Relaxed point defects in Ca2NbO4Br (Pbcm)

Each is one defect in a periodic cell, named by the atoms that it adds and removes. Nearby atoms may have rearranged, and its site needn't be the most stable one. Unless it was free, the lattice is the bulk crystal's, which may come from another functional.

F in place of one O atom (Br8Ca16FNb8O31, charge +1), loosely relaxed in r2SCAN:
64
Lattice="6.4753 -7.2172 0 -6.4753 -7.2172 0 0 0 -11.5517" pbc="T T T"
Nb -3.976 -9.037 -11.532
Nb 2.48 -8.976 -11.506
Nb -2.506 -5.385 -11.549
Nb 3.998 -5.418 -11.502
Ca 0.732 -5.445 -11.353
O 1.379 -10.433 -11.218
O -1.366 -6.82 -11.229
O 1.336 -3.221 -11.191
O 5.139 -6.842 -11.14
O -2.806 -8.993 -10.065
O 3.641 -8.964 -10.032
O 2.846 -5.377 -10.018
O -3.56 -5.331 -10.005
Br 0.524 -8.227 -8.768
Br -0.509 -11.871 -8.725
Ca -2.382 -7.137 -8.67
Br -0.441 -4.567 -8.705
Ca 2.431 -10.712 -8.628
Ca 4.113 -7.143 -8.647
Ca 2.524 -3.508 -8.643
Br 0.685 -0.927 -8.48
O -2.802 -9.138 -7.242
O 3.603 -8.992 -7.235
O -3.608 -5.341 -7.184
O 2.847 -5.337 -7.178
O -1.393 -6.924 -6.392
O 1.271 -10.407 -6.277
O 5.193 -6.923 -6.126
O 1.225 -3.049 -6.064
Ca 0.678 -5.397 -6.009
Ca 0.703 -12.621 -5.902
Ca -0.738 -9.147 -5.883
Ca -0.889 -2.017 -5.866
Nb -3.925 -8.985 -5.761
Nb 2.421 -9.029 -5.774
Nb -2.572 -5.68 -5.69
Nb 4.027 -5.506 -5.718
O -1.237 -11.357 -5.466
O 1.348 -7.552 -5.472
O -1.43 -4.231 -5.497
O -4.261 -7.152 -5.198
O -2.781 -9.405 -4.396
O 3.609 -9.099 -4.313
O 2.953 -5.511 -4.19
F -3.856 -4.825 -4.243
Br -1.183 -6.401 -3.189
Br 0.417 -2.511 -2.985
Br -0.412 -13.371 -2.877
Br 0.493 -9.669 -2.946
Ca -2.368 -11.017 -2.812
Ca 2.533 -7.352 -2.85
Ca -2.47 -3.618 -2.806
Ca -4.088 -7.304 -2.739
O -2.899 -9.09 -1.512
O 3.638 -8.998 -1.442
O 2.851 -5.509 -1.419
O -3.724 -5.418 -1.428
O -1.354 -3.995 -0.456
O -1.359 -11.212 -0.405
O -5.113 -7.61 -0.357
O 1.311 -7.591 -0.395
Ca -0.711 -1.799 -0.074
Ca 0.715 -12.616 -0.008
Ca -0.714 -9.015 -0.04

F in place of one O atom (Br8Ca16FNb8O31, charge -1), loosely relaxed in r2SCAN:
64
Lattice="6.4753 -7.2172 0 -6.4753 -7.2172 0 0 0 -11.5517" pbc="T T T"
Ca 0.692 -12.641 -11.494
Nb 2.511 -9.027 -11.53
Ca 0.716 -5.402 -11.547
Nb 3.97 -5.398 -11.497
Ca -0.709 -1.831 -11.466
O 1.35 -10.454 -11.381
O -1.353 -6.833 -11.179
O 1.35 -3.21 -11.191
O 5.086 -6.845 -11.124
O -2.849 -8.968 -10.075
O -3.648 -5.326 -10.117
O 3.666 -9.043 -10.038
O 2.836 -5.332 -10.015
Br 0.595 -8.351 -8.821
Br -0.52 -4.547 -8.805
Br -0.465 -11.899 -8.686
Ca -2.305 -7.165 -8.687
Ca 4.074 -7.171 -8.626
Ca 2.414 -3.429 -8.582
Br 0.507 -0.977 -8.646
Ca 2.56 -10.82 -8.539
O -2.768 -8.996 -7.254
O 3.669 -9.045 -7.224
O -3.692 -5.595 -7.228
O 2.819 -5.296 -7.222
O -1.095 -6.737 -6.538
O 1.3 -3.044 -6.253
O 1.359 -10.453 -6.247
O 5.062 -6.875 -6.167
Ca 0.7 -12.697 -5.88
Ca -0.727 -9.005 -5.921
Nb 2.497 -9.057 -5.758
Nb -3.972 -8.843 -5.761
Nb -2.446 -5.672 -5.818
Nb 3.983 -5.411 -5.761
Ca 0.732 -5.309 -5.769
Ca -0.72 -1.887 -5.652
O -1.286 -11.254 -5.456
O 1.416 -7.575 -5.497
O -5.317 -7.636 -5.126
O -1.393 -4.216 -5.086
O -2.921 -9.185 -4.286
O 3.635 -9.075 -4.259
O 2.858 -5.427 -4.254
F -3.922 -5.131 -4.328
Br 0.447 -9.724 -3.011
Ca -4.1 -7.301 -2.994
Ca -2.444 -10.944 -2.864
Ca -2.318 -3.697 -2.901
Br -0.553 -13.34 -2.793
Ca 2.458 -7.306 -2.843
Br -0.414 -6.234 -2.821
Br 0.495 -2.568 -2.767
O -3.58 -5.523 -1.575
O -2.832 -9.051 -1.504
O 3.64 -9.047 -1.47
O 2.833 -5.435 -1.438
O 1.39 -7.591 -0.382
O -1.376 -4 -0.433
O -1.369 -11.19 -0.317
O -5.125 -7.586 -0.312
Ca -0.691 -8.989 -0.147
Nb -3.977 -9.013 -0.013
Nb -2.502 -5.427 -0.046

F in place of one O atom (Br8Ca16FNb8O31, atomic moments summing to 0.7 μB), loosely relaxed in r2SCAN:
64
Lattice="6.4753 -7.2172 0 -6.4753 -7.2172 0 0 0 -11.5517" pbc="T T T"
Nb -3.969 -9.037 -11.493
Nb 2.499 -9 -11.54
Nb 3.995 -5.399 -11.514
Ca -0.695 -1.816 -11.53
Ca 0.739 -5.452 -11.382
O 1.379 -10.447 -11.265
O -1.337 -6.826 -11.23
O 5.117 -6.844 -11.226
O 1.365 -3.247 -11.189
O 3.643 -8.977 -10.052
O -3.559 -5.324 -10.051
O -2.829 -8.976 -10.013
O 2.855 -5.378 -10.016
Br 0.52 -8.271 -8.815
Br -0.497 -11.918 -8.719
Ca -2.366 -7.115 -8.651
Br -0.443 -4.625 -8.705
Ca 2.393 -10.732 -8.644
Ca 4.047 -7.138 -8.64
Ca 2.471 -3.502 -8.565
Br 0.484 -1.036 -8.632
O -2.903 -8.997 -7.235
O 3.557 -9.006 -7.246
O 2.857 -5.4 -7.212
O -3.608 -5.315 -7.233
O -1.344 -6.849 -6.391
O 1.205 -10.41 -6.248
O 1.243 -3.165 -6.163
O 5.185 -6.911 -6.117
Ca -0.852 -2.026 -5.952
Ca 0.649 -5.395 -5.897
Ca 0.693 -12.608 -5.769
Ca -0.834 -9.094 -5.822
Nb 2.391 -9.05 -5.767
Nb -4.053 -8.959 -5.735
Nb -2.598 -5.655 -5.713
Nb 3.994 -5.516 -5.723
O 1.304 -7.584 -5.497
O -1.328 -11.318 -5.414
O -1.468 -4.172 -5.374
O -4.081 -7.011 -5.117
O -2.904 -9.261 -4.253
O 3.581 -9.032 -4.306
O 2.87 -5.54 -4.225
F -3.833 -4.691 -4.238
Br -0.945 -6.311 -3.118
Br 0.442 -9.668 -2.951
Br 0.478 -2.469 -3.011
Br -0.389 -13.352 -2.909
Ca -2.406 -10.987 -2.865
Ca -2.332 -3.588 -2.917
Ca -3.862 -7.415 -2.805
Ca 2.481 -7.352 -2.835
O 3.656 -9.047 -1.463
O -3.659 -5.486 -1.472
O -2.831 -9.091 -1.435
O 2.849 -5.468 -1.439
O 1.355 -7.595 -0.452
O -1.333 -11.214 -0.395
O -1.3 -4.006 -0.437
O -5.123 -7.631 -0.312
Ca 0.727 -12.634 -0.096
Ca -0.703 -9.019 -0.07
Nb -2.476 -5.394 -0.024
